Relaxed structures from a DFT study of Ag on Se's site in free-standing monolayer 2H-WSe2

They can include metastable forms and reference structures, such as a clean host or a free molecule. Learned potentials proposed many of the starting structures, and made any amorphous part.

A slab (AgSe71W36, charge +2, net moment 1 μB), relaxed in r2SCAN+rVV10:
108
Lattice="19.7951 0 0 -9.8975 17.143 0 0 0 19" pbc="T T F"
Se 0 1.904 7.595
Se 3.295 1.921 7.661
Se 6.595 1.909 7.705
Se 9.896 1.91 7.713
Se 13.202 1.913 7.702
Se 16.503 1.919 7.655
Se -1.659 4.749 7.656
Se 1.662 4.744 7.659
Se 4.948 4.762 7.704
Se 8.25 4.765 7.716
Se 11.547 4.761 7.714
Se 14.842 4.764 7.705
Se -3.303 7.61 7.702
Se -0.002 7.613 7.697
Se 3.306 7.612 7.706
Se 6.601 7.615 7.716
Se 9.895 7.62 7.719
Se 13.196 7.62 7.715
Se -4.955 10.474 7.713
Se -1.649 10.474 7.705
Se 1.654 10.47 7.704
Se 4.951 10.474 7.714
Se 8.252 10.476 7.715
Se 11.546 10.473 7.717
Se -6.604 13.334 7.705
Se -3.302 13.33 7.706
Se -0.002 13.333 7.706
Se 3.305 13.333 7.703
Se 6.608 13.33 7.706
Se 9.896 13.332 7.705
Se -8.264 16.185 7.662
Se -4.954 16.192 7.693
Se -1.648 16.196 7.705
Se 1.652 16.191 7.704
Se 4.952 16.194 7.697
Se 8.27 16.189 7.658
W 3.268 0.018 9.336
W 16.535 0.018 9.334
W 0.001 0.053 9.291
W -1.607 2.832 9.285
W 1.603 2.828 9.291
W 0.004 5.671 9.334
W 6.588 0.001 9.367
W 9.902 0.003 9.374
W 13.202 0.01 9.366
W 4.934 2.858 9.365
W 8.24 2.86 9.379
W 11.554 2.854 9.379
W 14.868 2.854 9.363
W -3.288 5.697 9.363
W 3.287 5.696 9.365
W 6.593 5.708 9.381
W 9.901 5.714 9.385
W 13.196 5.715 9.38
W -4.942 8.565 9.379
W -1.655 8.561 9.367
W 1.65 8.559 9.367
W 4.951 8.565 9.38
W 8.245 8.574 9.386
W 11.547 8.568 9.385
W -6.603 11.436 9.38
W -3.301 11.423 9.374
W 0.006 11.424 9.37
W 3.297 11.43 9.374
W 6.603 11.43 9.38
W 9.899 11.434 9.382
W -8.257 14.298 9.366
W -4.956 14.293 9.367
W -1.654 14.29 9.37
W 1.654 14.283 9.37
W 4.96 14.289 9.367
W 8.257 14.307 9.364
Se 3.232 1.902 11.001
Se 6.58 1.901 11.037
Se 9.896 1.905 11.043
Se 13.219 1.906 11.038
Se 16.568 1.9 11.001
Se -1.611 4.702 11
Se 1.612 4.699 11.004
Se 4.935 4.754 11.04
Se 8.246 4.76 11.049
Se 11.552 4.756 11.05
Se 14.857 4.755 11.035
Se -3.288 7.599 11.039
Se -0.002 7.584 11.015
Se 3.29 7.602 11.037
Se 13.203 7.618 11.05
Se -4.95 10.476 11.044
Se -1.645 10.468 11.036
Se 1.649 10.464 11.038
Se 4.946 10.477 11.043
Se 11.548 10.479 11.049
Se -3.304 13.336 11.035
Se -0.001 13.334 11.035
Se 3.308 13.34 11.037
Se 6.609 13.349 11.036
Se 9.896 13.348 11.04
Se -6.605 13.352 11.039
Se -8.279 16.25 11.001
Se -4.977 16.206 11.02
Se -1.655 16.196 11.036
Se 1.659 16.191 11.036
Se 4.977 16.209 11.014
Se 8.284 16.255 11.004
Se 6.595 7.613 11.051
Se 9.895 7.62 11.053
Se 8.25 10.483 11.051
Ag -0.005 1.911 11.405

A slab (AgSe71W36, charge +1), relaxed in r2SCAN+rVV10:
108
Lattice="19.7951 0 0 -9.8975 17.143 0 0 0 19" pbc="T T F"
Se 0.001 1.904 7.597
Se 3.295 1.921 7.666
Se 6.596 1.912 7.715
Se 9.898 1.91 7.723
Se 13.199 1.912 7.714
Se 16.501 1.922 7.665
Se -1.662 4.749 7.665
Se 1.663 4.749 7.666
Se 4.953 4.763 7.714
Se 8.25 4.764 7.726
Se 11.546 4.764 7.726
Se 14.843 4.764 7.713
Se -3.304 7.613 7.714
Se 0 7.615 7.705
Se 3.305 7.613 7.714
Se 6.601 7.618 7.726
Se 9.898 7.619 7.73
Se 13.194 7.619 7.726
Se -4.953 10.473 7.723
Se -1.652 10.474 7.714
Se 1.653 10.474 7.714
Se 4.954 10.473 7.723
Se 8.25 10.473 7.726
Se 11.546 10.474 7.726
Se -6.606 13.331 7.715
Se -3.302 13.332 7.715
Se 0 13.333 7.716
Se 3.303 13.332 7.714
Se 6.606 13.331 7.714
Se 9.898 13.329 7.714
Se -8.265 16.185 7.667
Se -4.951 16.192 7.705
Se -1.65 16.194 7.715
Se 1.65 16.194 7.714
Se 4.952 16.192 7.704
Se 8.267 16.186 7.666
W 3.265 0.019 9.341
W 16.531 0.019 9.34
W 0 0.054 9.292
W -1.602 2.829 9.292
W 1.604 2.83 9.292
W 0 5.673 9.34
W 6.591 0.005 9.375
W 9.898 0.001 9.383
W 13.205 0.006 9.374
W 4.93 2.857 9.372
W 8.242 2.858 9.389
W 11.554 2.858 9.388
W 14.865 2.857 9.371
W -3.289 5.698 9.371
W 3.29 5.697 9.372
W 6.596 5.712 9.39
W 9.898 5.714 9.395
W 13.199 5.713 9.389
W -4.947 8.565 9.388
W -1.651 8.561 9.374
W 1.651 8.561 9.375
W 4.947 8.565 9.388
W 8.248 8.571 9.395
W 11.547 8.571 9.395
W -6.602 11.433 9.389
W -3.3 11.427 9.383
W 0 11.424 9.379
W 3.301 11.427 9.383
W 6.603 11.433 9.388
W 9.898 11.431 9.39
W -8.257 14.302 9.372
W -4.958 14.289 9.375
W -1.653 14.288 9.379
W 1.654 14.287 9.379
W 4.958 14.289 9.374
W 8.258 14.302 9.371
Se 3.228 1.902 11.006
Se 6.578 1.904 11.044
Se 13.218 1.904 11.043
Se 16.568 1.902 11.005
Se -1.612 4.701 11.005
Se 1.612 4.7 11.005
Se 4.937 4.755 11.045
Se 14.859 4.755 11.043
Se -3.288 7.601 11.043
Se 0 7.584 11.022
Se 3.289 7.601 11.044
Se -1.648 10.467 11.043
Se 1.649 10.467 11.043
Se -3.305 13.338 11.043
Se 0.001 13.333 11.042
Se 3.306 13.339 11.043
Se 9.898 13.347 11.045
Se -6.608 13.351 11.044
Se 6.608 13.351 11.043
Se -4.978 16.207 11.023
Se -1.657 16.193 11.044
Se 1.658 16.193 11.043
Se 4.979 16.207 11.022
Se -8.281 16.253 11.006
Se 8.282 16.254 11.005
Se 9.898 1.903 11.051
Se 8.244 4.759 11.058
Se 11.552 4.759 11.057
Se 6.594 7.616 11.058
Se 9.898 7.619 11.062
Se 13.201 7.616 11.057
Se -4.947 10.476 11.051
Se 4.948 10.476 11.051
Se 8.248 10.481 11.058
Se 11.548 10.481 11.058
Ag 0.003 1.906 11.403

A slab (AgSe71W36, charge +1, net moment 2 μB), relaxed in r2SCAN+rVV10:
108
Lattice="19.7951 0 0 -9.8975 17.143 0 0 0 19" pbc="T T F"
Se -0.017 1.919 7.627
Se 16.461 1.899 7.638
Se -1.66 4.787 7.645
Se 3.315 1.907 7.662
Se 6.6 1.905 7.713
Se 9.892 1.906 7.717
Se 13.187 1.907 7.706
Se 1.655 4.734 7.69
Se 4.946 4.762 7.72
Se 8.246 4.765 7.725
Se 11.537 4.763 7.718
Se 14.832 4.769 7.699
Se -3.307 7.622 7.707
Se 0.002 7.615 7.709
Se 3.304 7.609 7.723
Se 6.597 7.617 7.734
Se 9.89 7.625 7.73
Se 13.191 7.627 7.72
Se -4.955 10.48 7.72
Se -1.645 10.475 7.716
Se 1.656 10.468 7.724
Se 4.953 10.474 7.734
Se 8.249 10.481 7.735
Se 11.542 10.479 7.728
Se -6.602 13.335 7.716
Se -3.295 13.326 7.714
Se 0.004 13.329 7.718
Se 3.307 13.329 7.723
Se 6.61 13.335 7.724
Se 9.895 13.339 7.723
Se -8.251 16.185 7.671
Se -4.94 16.185 7.699
Se -1.642 16.188 7.712
Se 1.651 16.185 7.714
Se 4.95 16.187 7.707
Se 8.277 16.203 7.692
W 3.29 0.009 9.346
W 16.513 0.024 9.346
W 0.058 0.065 9.316
W 1.647 2.77 9.308
W 18.105 2.862 9.259
W -0.01 5.685 9.348
W 9.903 0 9.381
W 13.199 0.004 9.373
W 4.937 2.847 9.375
W 8.242 2.857 9.386
W 11.545 2.854 9.381
W 14.856 2.856 9.354
W 3.287 5.695 9.378
W 6.595 5.706 9.394
W 9.896 5.717 9.392
W 13.19 5.717 9.378
W 16.499 5.702 9.354
W -4.947 8.573 9.383
W -1.652 8.563 9.375
W 1.65 8.555 9.384
W 4.945 8.565 9.398
W 8.244 8.575 9.4
W 11.544 8.572 9.393
W -6.602 11.436 9.389
W -3.298 11.422 9.383
W 0.004 11.425 9.385
W 3.299 11.427 9.393
W 6.602 11.435 9.399
W 9.901 11.439 9.396
W -8.248 14.304 9.379
W -4.946 14.287 9.375
W -1.649 14.284 9.38
W 1.654 14.282 9.384
W 4.96 14.291 9.384
W 8.257 14.309 9.382
W -3.297 17.139 9.373
Se 3.261 1.879 11.032
Se 6.586 1.897 11.044
Se 9.896 1.903 11.049
Se 13.214 1.909 11.035
Se 16.543 1.912 11.009
Se -1.633 4.702 11.002
Se 1.609 4.67 11.002
Se 4.933 4.748 11.048
Se 14.852 4.756 11.027
Se -3.294 7.597 11.037
Se -0.006 7.586 11.03
Se -1.647 10.466 11.047
Se -3.3 13.332 11.044
Se 0 13.332 11.048
Se -6.599 13.351 11.046
Se -8.249 16.247 11.028
Se -4.96 16.198 11.027
Se -1.649 16.191 11.044
Se 1.658 16.191 11.045
Se 4.971 16.21 11.028
Se 8.298 16.275 11.006
Se 8.247 4.757 11.058
Se 11.55 4.757 11.051
Se 3.287 7.595 11.055
Se 6.594 7.611 11.063
Se 9.896 7.62 11.062
Se 13.201 7.618 11.051
Se -4.949 10.477 11.051
Se 1.648 10.463 11.053
Se 4.947 10.477 11.062
Se 8.251 10.485 11.064
Se 11.55 10.481 11.059
Se 3.308 13.34 11.052
Se 6.61 13.356 11.056
Se 9.9 13.357 11.052
Ag -0.035 1.938 11.373

A slab (AgSe71W36, net moment 1 μB), relaxed in r2SCAN+rVV10:
108
Lattice="19.7951 0 0 -9.8975 17.143 0 0 0 19" pbc="T T F"
Se -0.006 1.885 7.627
Se -8.23 16.16 7.646
Se 3.275 1.921 7.696
Se 6.588 1.911 7.729
Se 9.896 1.91 7.738
Se 13.204 1.912 7.725
Se 16.513 1.921 7.688
Se -1.66 4.775 7.662
Se 1.655 4.756 7.678
Se 4.944 4.758 7.73
Se 8.244 4.759 7.739
Se 11.547 4.76 7.736
Se 14.846 4.762 7.722
Se -3.303 7.621 7.717
Se 0.001 7.631 7.705
Se 3.301 7.613 7.723
Se 6.596 7.612 7.734
Se 9.896 7.612 7.736
Se 13.196 7.615 7.729
Se -4.948 10.473 7.724
Se -1.649 10.482 7.717
Se 1.653 10.481 7.719
Se 4.949 10.471 7.728
Se 8.246 10.466 7.726
Se 11.549 10.466 7.724
Se -6.593 13.322 7.71
Se -3.296 13.335 7.719
Se 0.003 13.34 7.724
Se 3.302 13.336 7.721
Se 6.599 13.324 7.713
Se 9.899 13.318 7.706
Se -4.947 16.194 7.712
Se -1.648 16.197 7.726
Se 1.652 16.197 7.727
Se 4.954 16.196 7.714
Se 8.24 16.168 7.655
W 3.267 0 9.349
W 16.532 0.009 9.35
W -1.579 2.896 9.304
W 1.564 2.862 9.319
W -0.005 5.701 9.349
W -9.875 17.118 9.268
W 6.591 0.003 9.387
W 9.899 0.001 9.395
W 13.208 0.005 9.386
W 4.922 2.854 9.386
W 8.238 2.855 9.402
W 11.556 2.856 9.4
W 14.869 2.859 9.379
W -3.284 5.708 9.375
W 3.281 5.701 9.383
W 6.59 5.71 9.4
W 9.896 5.71 9.403
W 13.202 5.713 9.395
W -4.946 8.568 9.39
W -1.65 8.573 9.377
W 1.65 8.571 9.38
W 4.944 8.565 9.394
W 8.245 8.567 9.398
W 11.549 8.568 9.396
W -6.598 11.427 9.386
W -3.298 11.431 9.385
W 0.002 11.43 9.384
W 3.301 11.431 9.388
W 6.6 11.429 9.389
W 9.899 11.423 9.384
W -8.247 14.289 9.36
W -4.953 14.286 9.377
W -1.651 14.289 9.387
W 1.655 14.29 9.388
W 4.958 14.289 9.379
W 8.254 14.29 9.361
Se 3.203 1.901 11.009
Se 16.592 1.916 11.002
Se -1.608 4.738 11.031
Se 1.597 4.725 11.029
Se 14.866 4.757 11.048
Se -3.288 7.61 11.045
Se -0.001 7.605 11.029
Se -1.648 10.475 11.047
Se 1.649 10.475 11.049
Se -6.607 13.344 11.04
Se -3.305 13.339 11.048
Se 0.002 13.336 11.05
Se 3.31 13.34 11.05
Se 6.613 13.348 11.042
Se 9.9 13.342 11.032
Se -8.276 16.224 11.013
Se -4.977 16.201 11.03
Se 4.983 16.206 11.03
Se 8.295 16.234 11.004
Se 6.571 1.901 11.057
Se 9.898 1.904 11.062
Se 13.226 1.905 11.054
Se 4.927 4.753 11.056
Se 8.241 4.758 11.067
Se 11.554 4.759 11.064
Se 3.285 7.607 11.05
Se 6.591 7.616 11.063
Se 9.898 7.618 11.064
Se 13.203 7.618 11.059
Se -4.946 10.477 11.051
Se 4.948 10.477 11.054
Se 8.249 10.479 11.056
Se 11.548 10.479 11.054
Se -1.656 16.193 11.054
Se 1.661 16.194 11.054
Ag -0.018 1.862 11.373

A slab (AgSe71W36, charge +1), relaxed in HSE06:
108
Lattice="19.7233 0 0 -9.8616 17.0809 0 0 0 19" pbc="T T F"
Se 0 1.898 7.568
Se 3.279 1.917 7.634
Se 16.445 1.917 7.633
Se -1.657 4.729 7.634
Se 1.655 4.727 7.634
Se -8.238 16.129 7.634
Se 8.24 16.129 7.634
Se 6.571 1.905 7.675
Se 9.861 1.903 7.682
Se 13.153 1.905 7.674
Se 4.932 4.745 7.676
Se 8.218 4.747 7.684
Se 11.504 4.747 7.684
Se 14.789 4.746 7.675
Se -3.293 7.585 7.674
Se 0 7.587 7.665
Se 3.292 7.584 7.675
Se 6.576 7.59 7.684
Se 9.861 7.591 7.688
Se 13.146 7.591 7.684
Se -4.936 10.435 7.682
Se -1.646 10.436 7.673
Se 1.647 10.436 7.673
Se 4.935 10.435 7.682
Se 8.219 10.436 7.684
Se 11.503 10.436 7.684
Se -6.583 13.283 7.674
Se -3.29 13.283 7.673
Se 0 13.285 7.674
Se 3.291 13.284 7.673
Se 6.583 13.284 7.675
Se 9.862 13.281 7.675
Se -4.935 16.134 7.666
Se -1.645 16.135 7.673
Se 1.645 16.135 7.673
Se 4.936 16.135 7.665
W 3.254 0.019 9.301
W 6.567 0.005 9.331
W 9.862 0.001 9.337
W 13.157 0.006 9.33
W 16.471 0.02 9.301
W 0 0.058 9.26
W -1.593 2.819 9.26
W 1.593 2.818 9.26
W 4.912 2.847 9.331
W 8.212 2.848 9.343
W 11.511 2.848 9.343
W 14.811 2.847 9.33
W -3.279 5.678 9.33
W -0.001 5.655 9.301
W 3.277 5.677 9.331
W 6.571 5.692 9.345
W 9.861 5.693 9.349
W 13.15 5.692 9.344
W -1.645 8.531 9.331
W 1.645 8.531 9.331
W 4.928 8.534 9.343
W 8.217 8.54 9.349
W 11.505 8.54 9.349
W 14.794 8.535 9.343
W -3.288 11.386 9.337
W 0 11.383 9.333
W 3.289 11.386 9.337
W 6.578 11.391 9.343
W 9.861 11.389 9.345
W 13.145 11.391 9.343
W -8.228 14.249 9.33
W -4.94 14.237 9.331
W -1.647 14.236 9.333
W 1.648 14.236 9.333
W 4.94 14.238 9.331
W 8.228 14.249 9.331
Se 3.221 1.893 10.964
Se 6.556 1.897 10.996
Se 9.862 1.896 11.001
Se 13.168 1.897 10.996
Se 16.503 1.894 10.963
Se -1.608 4.691 10.963
Se 1.606 4.689 10.963
Se 4.92 4.739 10.999
Se 8.214 4.742 11.008
Se 11.508 4.742 11.008
Se 14.801 4.739 10.998
Se -3.278 7.576 10.996
Se 0 7.56 10.976
Se 3.277 7.576 10.996
Se 6.57 7.589 11.008
Se 9.861 7.591 11.011
Se 13.152 7.589 11.008
Se -4.93 10.439 11.001
Se -1.642 10.431 10.994
Se 1.642 10.431 10.994
Se 4.93 10.438 11.002
Se 8.217 10.442 11.009
Se 11.505 10.442 11.008
Se -6.583 13.3 10.996
Se -3.293 13.29 10.994
Se 0 13.285 10.993
Se 3.293 13.29 10.994
Se 6.583 13.301 10.996
Se 9.862 13.296 10.999
Se -4.958 16.147 10.976
Se -1.651 16.134 10.994
Se 1.651 16.134 10.994
Se 4.958 16.148 10.976
Se -8.247 16.19 10.963
Se 8.248 16.19 10.964
Ag 0.003 1.898 11.432

A slab (AgSe71W36, net moment 1 μB), relaxed in HSE06:
108
Lattice="19.7233 0 0 -9.8616 17.0809 0 0 0 19" pbc="T T F"
Se -0.008 1.88 7.595
Se -1.655 4.755 7.633
Se -8.201 16.103 7.616
Se 8.212 16.112 7.627
Se 3.26 1.916 7.667
Se 6.563 1.905 7.696
Se 9.86 1.904 7.704
Se 13.156 1.905 7.693
Se 16.454 1.916 7.66
Se 1.648 4.732 7.651
Se 4.925 4.74 7.697
Se 8.213 4.742 7.705
Se 11.504 4.743 7.702
Se 14.791 4.745 7.689
Se -3.292 7.592 7.682
Se 0.001 7.602 7.67
Se 3.289 7.583 7.689
Se 6.572 7.584 7.699
Se 9.859 7.584 7.701
Se 13.147 7.588 7.694
Se -4.93 10.435 7.688
Se -1.643 10.444 7.681
Se 1.648 10.443 7.684
Se 4.932 10.433 7.693
Se 8.216 10.428 7.692
Se 11.506 10.429 7.689
Se -6.57 13.274 7.676
Se -3.284 13.287 7.683
Se 0.003 13.292 7.688
Se 3.29 13.288 7.687
Se 6.575 13.277 7.679
Se 9.862 13.271 7.673
Se -4.929 16.136 7.678
Se -1.642 16.139 7.692
Se 1.646 16.14 7.693
Se 4.936 16.139 7.681
W -9.835 17.064 9.237
W 3.258 0.001 9.314
W 6.567 0.003 9.349
W 13.159 0.006 9.349
W 16.469 0.011 9.316
W 1.553 2.843 9.291
W -1.571 2.884 9.273
W 14.813 2.851 9.343
W -3.274 5.688 9.338
W -0.006 5.682 9.312
W 3.269 5.679 9.348
W -1.644 8.542 9.338
W 1.644 8.54 9.341
W -6.575 11.386 9.347
W -3.286 11.39 9.345
W 0.001 11.389 9.345
W 3.289 11.39 9.349
W 9.863 11.382 9.346
W -8.217 14.237 9.324
W -4.935 14.234 9.338
W -1.645 14.238 9.348
W 4.94 14.238 9.342
W 8.225 14.238 9.325
W 9.863 0.002 9.357
W 4.905 2.845 9.351
W 8.207 2.845 9.364
W 11.513 2.846 9.362
W 6.565 5.689 9.363
W 9.86 5.69 9.365
W 13.153 5.694 9.357
W -4.929 8.538 9.35
W 4.926 8.534 9.356
W 8.215 8.536 9.36
W 11.506 8.537 9.357
W 6.576 11.388 9.351
W 1.649 14.239 9.35
Se 3.197 1.891 10.973
Se 6.548 1.894 11.016
Se 9.862 1.897 11.021
Se 13.176 1.899 11.014
Se 16.526 1.91 10.965
Se -1.604 4.726 10.992
Se 1.59 4.709 10.988
Se 4.91 4.736 11.017
Se 8.21 4.741 11.026
Se 11.511 4.743 11.023
Se 14.809 4.742 11.008
Se -3.277 7.584 11.003
Se -0.002 7.579 10.988
Se 3.273 7.58 11.009
Se 6.567 7.589 11.022
Se 9.861 7.591 11.022
Se 13.155 7.592 11.018
Se -4.928 10.44 11.008
Se -1.642 10.437 11.004
Se 1.643 10.437 11.006
Se 4.93 10.439 11.012
Se 8.219 10.441 11.014
Se 11.506 10.441 11.012
Se -6.582 13.295 10.998
Se -3.293 13.29 11.005
Se 0.001 13.287 11.008
Se 3.297 13.292 11.008
Se 6.588 13.299 11.002
Se 9.864 13.293 10.992
Se -4.957 16.141 10.989
Se -1.65 16.133 11.012
Se 1.654 16.135 11.013
Se 4.963 16.147 10.992
Se -8.242 16.162 10.975
Se 8.264 16.173 10.964
Ag -0.02 1.86 11.405

A slab (AgSe71W36, charge -1, net moment 2 μB), relaxed in r2SCAN+rVV10:
108
Lattice="19.7951 0 0 -9.8975 17.143 0 0 0 19" pbc="T T F"
Se 0.001 1.905 7.675
Se 3.32 1.902 7.674
Se 6.603 1.905 7.727
Se 9.897 1.905 7.739
Se 13.192 1.905 7.726
Se 16.478 1.901 7.674
Se -1.657 4.781 7.674
Se 1.656 4.781 7.674
Se 4.952 4.764 7.727
Se 8.249 4.762 7.74
Se 11.546 4.761 7.74
Se 14.843 4.763 7.726
Se -3.302 7.623 7.726
Se 0 7.625 7.72
Se 3.303 7.623 7.726
Se 6.6 7.62 7.739
Se 9.898 7.618 7.745
Se 13.196 7.619 7.739
Se -4.949 10.475 7.739
Se -1.65 10.479 7.731
Se 1.651 10.48 7.731
Se 4.95 10.476 7.738
Se 8.248 10.475 7.739
Se 11.548 10.474 7.739
Se -6.596 13.328 7.727
Se -3.296 13.331 7.731
Se 0 13.333 7.735
Se 3.297 13.331 7.731
Se 6.597 13.328 7.726
Se 9.899 13.33 7.726
Se -8.234 16.176 7.675
Se -4.943 16.187 7.721
Se -1.646 16.189 7.732
Se 1.646 16.189 7.731
Se 4.944 16.187 7.72
Se 8.236 16.174 7.672
W 1.665 2.865 9.303
W 18.133 2.866 9.303
W 9.895 17.127 9.302
W 3.286 0.01 9.361
W 6.6 0 9.39
W 13.196 -0.001 9.389
W 16.512 0.007 9.359
W 4.939 2.849 9.378
W 14.857 2.848 9.377
W 8.244 2.855 9.402
W 11.551 2.855 9.401
W -3.287 5.709 9.377
W -0.001 5.698 9.36
W 3.287 5.71 9.377
W 6.596 5.713 9.399
W 9.897 5.712 9.407
W 13.199 5.712 9.399
W -4.946 8.569 9.401
W -1.65 8.572 9.389
W 1.65 8.572 9.389
W 4.946 8.569 9.401
W 8.247 8.572 9.406
W 11.549 8.572 9.407
W -6.598 11.432 9.401
W -3.297 11.429 9.399
W 0 11.427 9.397
W 3.297 11.43 9.399
W 6.599 11.432 9.401
W 9.898 11.431 9.399
W -8.244 14.299 9.377
W -4.948 14.285 9.39
W -1.65 14.286 9.398
W 1.651 14.286 9.397
W 4.949 14.285 9.389
W 8.246 14.299 9.377
W 0 17.14 9.4
Se 3.244 1.904 11.028
Se 16.553 1.902 11.026
Se -1.621 4.715 11.027
Se 1.62 4.715 11.026
Se 4.932 4.753 11.046
Se 14.864 4.751 11.045
Se 0 7.598 11.037
Se 9.898 13.353 11.045
Se -8.274 16.241 11.025
Se -4.967 16.201 11.038
Se 4.968 16.201 11.037
Se 8.275 16.238 11.027
Se 6.58 1.903 11.056
Se 9.898 1.902 11.064
Se 13.216 1.902 11.055
Se 8.242 4.759 11.067
Se 11.553 4.758 11.067
Se -3.288 7.604 11.055
Se 3.289 7.604 11.055
Se 6.593 7.616 11.067
Se 9.898 7.619 11.07
Se 13.203 7.615 11.067
Se -4.947 10.477 11.064
Se -1.648 10.471 11.061
Se 1.649 10.471 11.061
Se 4.947 10.477 11.063
Se 8.248 10.483 11.067
Se 11.547 10.482 11.067
Se -6.606 13.35 11.055
Se -3.302 13.336 11.061
Se 0.001 13.333 11.061
Se 3.304 13.337 11.061
Se 6.606 13.35 11.054
Se -1.654 16.192 11.062
Se 1.655 16.191 11.061
Ag 0.004 1.903 11.328

A slab (AgSe71W36, charge -1), relaxed in r2SCAN+rVV10:
108
Lattice="19.7951 0 0 -9.8975 17.143 0 0 0 19" pbc="T T F"
Se -0.002 1.866 7.635
Se 3.246 1.923 7.728
Se 6.58 1.909 7.744
Se 13.215 1.91 7.743
Se 16.548 1.924 7.726
Se -1.653 4.797 7.666
Se 1.652 4.793 7.669
Se 4.937 4.754 7.745
Se 14.857 4.756 7.743
Se -3.301 7.623 7.732
Se 3.302 7.621 7.733
Se 6.595 7.607 7.75
Se 13.2 7.608 7.749
Se 0.001 7.659 7.705
Se -4.947 10.47 7.738
Se -1.651 10.494 7.727
Se 1.653 10.494 7.728
Se 4.948 10.47 7.739
Se 8.245 10.455 7.74
Se 11.551 10.455 7.74
Se -6.591 13.313 7.72
Se -3.297 13.339 7.731
Se 0.001 13.348 7.735
Se 3.3 13.339 7.732
Se 6.593 13.314 7.721
Se 9.898 13.3 7.71
Se -8.229 16.141 7.658
Se 8.233 16.143 7.66
Se -4.95 16.194 7.718
Se -1.65 16.201 7.743
Se 1.652 16.202 7.744
Se 4.953 16.195 7.719
Se 9.898 1.911 7.759
Se 8.242 4.755 7.762
Se 11.552 4.755 7.761
Se 9.897 7.603 7.756
W 1.501 2.945 9.326
W -1.506 2.952 9.323
W 9.903 17.085 9.268
W 6.584 0.002 9.401
W 9.898 0.002 9.413
W 13.213 0.003 9.401
W 8.233 2.849 9.421
W 11.563 2.849 9.42
W 4.916 2.853 9.396
W 14.879 2.854 9.395
W -3.271 5.712 9.391
W -0.001 5.742 9.353
W 3.271 5.71 9.392
W 6.582 5.708 9.417
W 9.897 5.704 9.424
W 13.212 5.709 9.416
W -4.943 8.569 9.406
W -1.647 8.586 9.386
W 1.648 8.586 9.387
W 4.944 8.568 9.407
W 8.244 8.56 9.414
W 11.552 8.56 9.414
W -6.596 11.423 9.4
W -3.299 11.435 9.398
W 0.001 11.44 9.395
W 3.301 11.435 9.398
W 6.598 11.423 9.4
W 9.898 11.411 9.395
W -4.953 14.289 9.387
W -1.652 14.292 9.401
W 1.654 14.293 9.401
W 4.956 14.29 9.388
W 8.251 14.272 9.364
W 11.547 14.272 9.364
W -6.637 17.112 9.359
W 6.64 17.116 9.359
Se 3.156 1.911 10.989
Se 16.639 1.916 10.989
Se 0 7.63 11.041
Se 9.899 13.331 11.038
Se -8.291 16.208 11.02
Se -4.984 16.2 11.046
Se 4.987 16.201 11.045
Se 8.296 16.211 11.018
Se 6.557 1.898 11.073
Se 9.898 1.902 11.08
Se 13.239 1.899 11.073
Se 4.912 4.748 11.066
Se 14.882 4.75 11.064
Se -1.583 4.768 11.06
Se 1.58 4.766 11.06
Se 8.235 4.754 11.083
Se 11.56 4.754 11.082
Se -3.281 7.615 11.058
Se 3.281 7.614 11.059
Se 6.586 7.613 11.078
Se 9.898 7.613 11.081
Se 13.209 7.614 11.077
Se -4.945 10.479 11.065
Se -1.648 10.484 11.058
Se 1.649 10.484 11.059
Se 4.946 10.479 11.066
Se 8.247 10.474 11.068
Se 11.55 10.474 11.068
Se -6.607 13.342 11.051
Se -3.308 13.343 11.06
Se 0.001 13.341 11.063
Se 3.311 13.343 11.06
Se 6.61 13.343 11.051
Se -1.661 16.194 11.069
Se 1.663 16.195 11.069
Ag -0.004 1.808 11.365
